Relaxed structures from a DFT study of an O vacancy holding one H in amorphous In-Zn oxide (In:Zn = 2:1)

They can include metastable forms and reference structures, such as a clean host or a free molecule. Learned potentials proposed many of the starting structures, and made any amorphous part.

A periodic cell (HIn48O95Zn24, charge +1), relaxed in HSE06:
168
Lattice="13.0111 0 0 0 13.0111 0 0 0 13.0111" pbc="T T T"
O 4.971 6.21 0.142
In 1.819 9.599 0.206
O 7.917 2.679 0.336
O 8.064 6.65 0.339
In 12.096 8.035 0.254
Zn 1.634 6.326 0.377
O 4.098 3.546 0.453
O 5.456 8.981 0.466
In 11.912 4.088 0.627
O 11.133 1.938 0.683
In 2.053 12.821 0.9
Zn 5.879 2.757 1.002
In 2.066 3.133 1.002
O 12.729 6.03 1.047
O 6.631 11.374 0.974
O 2.649 7.94 1.154
O 9.895 4.566 1.293
O 10.666 11.144 1.341
Zn 6.71 0.196 1.361
O 3.055 11.089 1.378
O 0.081 12.612 1.373
In 6.386 7.343 1.454
Zn 4.966 10.556 1.516
O 0.284 9.41 1.596
In 9.238 9.553 1.595
O 6.446 4.688 1.701
O 10.684 8.077 1.705
In 9.339 2.501 1.837
O 2.256 5.082 1.896
In 4.315 5.244 2.043
In 9.483 6.461 1.98
O 2.432 1.431 2.132
O 0.189 3.301 2.204
O 8.361 0.668 2.434
In 12.393 1.363 2.454
Zn 9.597 12.275 2.589
O 5.865 1.512 2.671
O 8.017 7.939 2.7
In 12.364 10.936 2.742
Zn 1.507 8.258 2.765
Zn 0.456 5.261 2.853
O 5.004 7.025 2.967
In 3.984 1.819 3.44
O 5.147 10.256 3.406
O 8.94 10.599 3.358
Zn 2.895 11.19 3.372
O 10.712 2.31 3.511
O 11.295 12.637 3.464
O 8.281 3.411 3.612
Zn 6.651 4.551 3.636
O 4.649 3.908 3.817
O 0.981 11.704 3.946
O 9.949 6.176 4.006
O 0.772 6.925 3.958
O 2.516 9.369 3.998
In 7.085 10.371 4.045
In 7.414 1.523 4.246
O 3.664 12.849 4.232
O 12.095 9.318 4.29
In 4.471 8.522 4.36
In 10.188 4.11 4.471
O 12.239 4.801 4.523
O 12.986 1.472 4.679
In 11.741 7.121 4.737
Zn 8.255 7.35 4.696
O 2.548 2.37 4.89
In 10.93 0.801 5.063
O 7.013 5.81 5.121
O 6.733 12.196 5.079
In 1.72 0.438 5.261
In 0.634 3.4 5.3
O 6.996 8.742 5.341
In 0.966 10.187 5.385
O 8.936 1.019 5.648
Zn 10.671 9.779 5.57
O 6.466 2.531 5.843
In 1.837 6.749 5.83
O 3.895 7.216 5.837
In 4.653 11.921 5.806
In 3.961 3.768 5.867
O 9.942 7.96 5.995
O 2.055 4.748 6.089
O 4.66 9.916 6.179
O 9.911 11.338 6.302
O 2.358 11.709 6.271
O 9.492 3.829 6.411
In 7.413 4.351 6.548
Zn 5.69 6.657 6.636
O 1.642 8.691 6.623
In 8.131 12.258 6.639
O 12.724 6.906 6.664
O 12.346 10.21 6.83
O 11.243 0.721 7.097
Zn 6.392 9.408 7.071
O 12.624 3.435 7.167
O 5.114 4.897 7.213
O 4.131 2.322 7.337
O 1.468 1.108 7.415
In 9.391 2.16 7.639
In 3.479 8.75 7.605
O 5.304 12.736 7.571
Zn 0.019 8.61 7.723
In 9.353 7.216 7.834
In 11.362 11.735 7.814
In 6.015 1.758 7.856
In 12.482 5.294 7.891
O 7.619 6.124 7.888
O 5.41 8.075 8.09
O 7.371 10.746 8.059
O 8.072 0.569 8.259
In 12.653 1.676 8.281
In 2.166 12.205 8.253
O 7.51 3.262 8.415
O 2.592 6.886 8.534
O 10.616 5.793 8.592
Zn 2.853 2.105 8.677
Zn 3.797 5.304 8.658
O 2.917 10.362 8.835
O 0.159 12.118 8.941
In 6.177 12.03 9.308
O 10.647 1.863 9.411
Zn 8.802 10.325 9.373
O 9.554 8.546 9.478
O 10.183 11.68 9.48
In 7.073 4.947 9.613
O 0.036 8.833 9.607
O 2.85 0.431 9.803
O 3.083 3.751 9.778
Zn 9.351 0.399 9.911
O 0.073 5.596 9.883
O 5.838 1.044 9.959
O 5.198 5.8 10.041
Zn 5.304 7.764 10.019
O 0.35 2.253 10.13
In 1.657 7.313 10.345
Zn 11.27 8.752 10.463
In 0.14 10.86 10.548
In 10.794 5.524 10.604
In 1.269 4.097 10.748
Zn 3.458 10.329 10.656
O 7.715 11.394 10.744
O 6.814 8.594 10.814
O 8.611 5.626 10.899
Zn 1.268 0.722 11.005
O 3.557 8.392 10.96
O 5.022 11.425 11.023
H 8.221 12.054 11.236
In 4.369 0.479 11.385
In 7.417 1.728 11.411
In 11.572 1.91 11.449
O 6.487 3.802 11.383
In 8.576 7.72 11.51
O 12.468 13.009 11.574
O 11.078 3.893 11.703
In 4.432 4.729 11.7
O 2.43 5.662 11.683
O 10.767 7.298 11.701
O 1.871 11.014 11.727
O 11.847 10.046 11.913
O 0.856 7.955 12.167
In 6.663 10.199 12.206
O 2.62 1.006 12.385
O 0.651 3.337 12.552
Zn 4.051 7.818 12.736
O 8.574 9.431 12.712
O 5.85 1.069 12.772
In 7.835 4.675 12.854
Zn 11.719 11.841 12.928

A periodic cell (HIn48O95Zn24, charge +1), relaxed in r2SCAN:
168
Lattice="13.0111 0 0 0 13.0111 0 0 0 13.0111" pbc="T T T"
O 5.062 6.216 0.138
In 12.158 8.101 0.164
O 8.095 6.641 0.337
O 5.518 9.049 0.309
In 1.973 9.605 0.28
O 4.054 3.594 0.429
Zn 1.668 6.356 0.383
In 11.94 4.007 0.552
O 11.096 1.925 0.738
In 2.104 12.759 0.787
O 12.764 6.002 0.918
Zn 5.703 2.697 1.01
In 2.075 3.13 1.034
O 6.756 11.355 1.059
O 2.766 7.892 1.171
O 9.92 4.557 1.315
O 10.715 11.165 1.285
O 0.099 12.603 1.25
Zn 6.716 0.184 1.377
In 6.443 7.474 1.385
O 3.156 11.1 1.428
Zn 5.039 10.545 1.47
O 6.547 4.395 1.566
O 0.364 9.399 1.593
In 9.325 9.564 1.599
O 10.793 8.077 1.712
In 9.325 2.517 1.892
O 2.249 5.1 1.903
In 4.333 5.277 1.993
In 9.543 6.476 1.962
O 2.476 1.365 2.065
O 0.203 3.275 2.16
O 8.361 0.674 2.419
In 12.371 1.328 2.479
Zn 9.634 12.299 2.524
O 5.848 1.462 2.656
O 8.068 8.014 2.669
In 12.41 10.935 2.71
Zn 0.418 5.296 2.784
Zn 1.582 8.263 2.769
O 5.134 7 2.93
In 3.97 1.788 3.44
O 5.166 10.25 3.37
O 9.052 10.619 3.395
Zn 2.989 11.174 3.408
O 11.314 12.614 3.458
O 10.681 2.254 3.583
O 8.249 3.372 3.645
Zn 6.64 4.516 3.563
O 4.647 3.926 3.733
O 0.759 6.951 3.896
O 1.039 11.698 3.926
O 9.897 6.172 4.015
O 2.584 9.345 4.026
In 7.134 10.417 3.953
In 7.367 1.462 4.287
O 12.105 9.36 4.288
O 3.674 12.847 4.281
O 12.227 4.824 4.403
In 4.591 8.501 4.381
In 10.195 4.085 4.511
O 12.962 1.438 4.643
In 11.71 7.175 4.662
Zn 8.224 7.35 4.656
O 2.531 2.366 4.848
O 6.759 12.229 4.993
In 10.88 0.689 5.147
O 6.995 5.789 5.056
In 0.62 3.4 5.175
O 6.866 8.723 5.22
In 1.694 0.41 5.289
In 1.01 10.199 5.399
Zn 10.651 9.886 5.502
O 8.865 1.06 5.751
O 6.303 2.567 5.802
In 3.937 3.79 5.823
In 1.844 6.769 5.756
O 3.93 7.194 5.827
O 9.899 8.052 5.918
In 4.68 11.967 5.867
O 2.037 4.765 5.993
O 9.958 11.474 6.239
O 4.628 9.963 6.279
O 9.49 3.794 6.449
O 2.412 11.676 6.355
In 7.438 4.311 6.483
Zn 5.715 6.624 6.639
O 12.684 6.911 6.581
O 1.632 8.667 6.642
In 8.084 12.283 6.692
O 12.386 10.262 6.847
O 12.608 3.464 7.022
Zn 6.388 9.375 7.007
O 11.222 0.686 7.198
O 5.148 4.849 7.214
O 1.277 0.974 7.335
O 3.906 2.362 7.36
O 5.703 12.862 7.443
Zn 12.944 8.575 7.658
In 3.444 8.744 7.658
In 9.406 2.11 7.788
In 12.491 5.289 7.831
O 7.627 6.108 7.805
In 9.396 7.196 7.752
In 5.82 1.93 7.863
In 11.333 11.695 7.923
O 7.363 10.68 7.987
O 5.407 8.072 8.072
In 12.607 1.816 8.294
In 1.983 12.233 8.319
O 7.481 3.207 8.409
O 8.356 0.375 8.499
O 2.645 6.84 8.515
O 10.63 5.764 8.555
Zn 3.929 5.343 8.689
Zn 2.732 2.103 8.805
O 2.491 10.243 9.054
O 0.044 12.079 9.252
In 6.317 12.125 9.3
O 10.795 2.233 9.376
O 3.22 0.324 9.531
O 9.507 8.416 9.45
O 12.936 8.629 9.55
Zn 8.486 10.071 9.483
In 7.16 4.972 9.581
O 10.266 11.146 9.6
O 0.971 2.348 9.77
O 0.126 5.604 9.84
O 5.894 1.15 9.949
O 3.376 3.838 9.942
Zn 5.447 7.86 10.01
O 5.342 5.911 10.054
Zn 9.261 12.772 10.193
In 1.672 7.303 10.296
Zn 11.085 9.148 10.404
In 0.601 10.429 10.433
In 10.905 5.611 10.584
H 12.275 12.897 10.637
In 1.412 4.188 10.704
O 6.988 8.785 10.665
Zn 3.599 10.362 10.665
O 7.781 11.588 10.702
O 8.682 5.615 10.896
O 3.667 8.413 10.889
O 5.094 11.481 11.013
In 4.311 0.495 11.291
In 7.313 1.778 11.359
O 6.526 3.815 11.381
O 12.186 0.33 11.52
Zn 0.847 1.41 11.479
In 10.428 1.931 11.544
In 8.635 7.703 11.495
In 4.499 4.735 11.647
O 10.826 7.426 11.643
O 11.127 3.915 11.661
O 2.468 5.752 11.699
O 2.042 11.072 11.849
O 12.057 10.129 11.864
O 0.975 8.084 12.114
In 6.833 10.38 12.155
O 2.569 1.038 12.284
O 0.747 3.21 12.442
Zn 4.112 7.798 12.651
O 8.653 9.425 12.702
O 5.852 1.113 12.789
In 7.927 4.631 12.849
Zn 11.818 11.818 12.841
O 8.507 2.608 12.906

A periodic cell (HIn48O95Zn24, charge +1), relaxed in HSE06:
168
Lattice="13.0111 0 0 0 13.0111 0 0 0 13.0111" pbc="T T T"
O 5.057 6.217 0.139
In 12.159 8.049 0.175
O 8.091 6.628 0.344
O 5.545 9.04 0.325
In 1.92 9.611 0.273
O 4.044 3.608 0.413
Zn 1.678 6.357 0.392
In 11.938 3.991 0.544
O 11.068 1.927 0.728
In 2.111 12.791 0.842
O 12.769 5.976 0.919
Zn 5.679 2.702 1.019
In 2.079 3.151 1.032
O 6.68 11.409 0.965
O 2.744 7.925 1.163
O 10.73 11.145 1.298
O 0.108 12.62 1.266
Zn 6.721 0.214 1.368
O 9.961 4.557 1.351
In 6.448 7.469 1.396
O 3.124 11.103 1.423
Zn 5.024 10.549 1.45
O 6.5 4.422 1.594
O 0.335 9.404 1.595
In 9.333 9.545 1.591
O 10.777 8.055 1.683
In 9.322 2.535 1.888
O 2.263 5.1 1.912
In 4.343 5.274 1.993
In 9.546 6.458 1.972
O 2.536 1.408 2.055
O 0.202 3.254 2.126
O 8.363 0.691 2.417
In 12.349 1.337 2.466
Zn 9.627 12.298 2.51
O 5.851 1.475 2.68
O 8.088 7.963 2.669
In 12.402 10.939 2.727
Zn 0.414 5.279 2.782
Zn 1.56 8.278 2.769
O 5.122 7.006 2.919
O 5.171 10.236 3.35
O 8.964 10.633 3.314
Zn 2.981 11.175 3.407
In 3.981 1.788 3.473
O 11.305 12.625 3.45
O 10.684 2.265 3.577
O 8.261 3.386 3.637
Zn 6.631 4.507 3.59
O 4.639 3.922 3.759
O 0.749 6.947 3.895
O 1.023 11.691 3.941
O 9.944 6.171 4.021
O 2.575 9.35 4.022
In 7.106 10.42 3.991
In 7.395 1.486 4.283
O 12.106 9.348 4.3
O 3.672 12.841 4.294
O 12.249 4.789 4.408
In 4.572 8.509 4.359
In 10.207 4.089 4.505
O 12.973 1.446 4.628
In 11.726 7.163 4.683
Zn 8.231 7.349 4.662
O 2.54 2.35 4.875
O 6.752 12.205 5.045
In 10.901 0.712 5.126
O 7.014 5.785 5.075
In 0.631 3.39 5.207
O 6.869 8.726 5.227
In 1.687 0.41 5.295
In 1.017 10.201 5.408
Zn 10.696 9.838 5.582
O 8.89 1.029 5.712
In 1.85 6.764 5.729
O 6.353 2.557 5.818
In 3.934 3.797 5.837
O 3.919 7.207 5.798
In 4.67 11.968 5.882
O 2.05 4.771 5.968
O 9.908 8.02 5.96
O 4.613 9.965 6.261
O 9.974 11.441 6.252
O 9.482 3.771 6.429
O 2.393 11.686 6.357
In 7.44 4.319 6.505
Zn 5.702 6.636 6.606
O 12.701 6.891 6.587
O 1.642 8.653 6.615
In 8.125 12.269 6.679
O 12.401 10.248 6.861
Zn 6.369 9.393 7.009
O 12.641 3.484 7.051
O 11.244 0.69 7.165
O 5.145 4.874 7.194
O 1.278 0.978 7.332
O 3.944 2.406 7.388
O 5.615 12.857 7.48
In 3.437 8.745 7.646
Zn 12.982 8.561 7.66
In 9.407 2.112 7.77
O 7.652 6.099 7.828
In 9.399 7.189 7.789
In 5.844 1.91 7.863
In 12.504 5.298 7.86
In 11.364 11.715 7.904
O 7.366 10.697 7.974
O 5.393 8.078 8.057
In 12.613 1.82 8.287
In 2.006 12.251 8.32
O 8.319 0.408 8.443
O 7.476 3.22 8.413
O 2.648 6.861 8.534
O 10.65 5.776 8.576
Zn 3.933 5.353 8.687
Zn 2.748 2.122 8.816
O 2.509 10.253 9.019
O 0.067 12.08 9.229
In 6.315 12.122 9.291
O 10.791 2.196 9.35
O 3.203 0.347 9.549
O 9.525 8.439 9.459
Zn 8.54 10.115 9.456
In 7.156 4.973 9.586
O 12.974 8.622 9.552
O 10.266 11.226 9.553
O 0.964 2.355 9.765
O 3.359 3.861 9.949
O 0.128 5.595 9.854
O 5.915 1.141 9.959
Zn 5.442 7.854 9.999
O 5.347 5.904 10.053
Zn 9.232 12.805 10.145
In 1.695 7.298 10.32
Zn 11.135 9.06 10.421
In 0.598 10.441 10.402
In 10.878 5.588 10.597
H 12.248 12.9 10.645
In 1.405 4.184 10.709
O 6.983 8.762 10.681
Zn 3.589 10.348 10.654
O 7.78 11.582 10.678
O 8.669 5.627 10.897
O 3.668 8.404 10.903
O 5.09 11.475 10.975
In 4.325 0.477 11.286
In 7.309 1.802 11.376
O 6.513 3.829 11.376
O 12.177 0.328 11.522
Zn 0.868 1.391 11.461
In 10.414 1.931 11.53
In 8.624 7.705 11.503
In 4.483 4.752 11.644
O 11.123 3.897 11.657
O 2.46 5.744 11.704
O 10.82 7.396 11.652
O 12.068 10.127 11.832
O 2.033 11.016 11.815
O 0.954 8.053 12.13
In 6.835 10.376 12.133
O 2.573 0.965 12.279
O 0.766 3.196 12.436
Zn 4.12 7.818 12.679
O 8.637 9.415 12.714
O 5.839 1.138 12.776
Zn 11.827 11.796 12.843
In 7.854 4.649 12.86
O 8.426 2.658 12.97
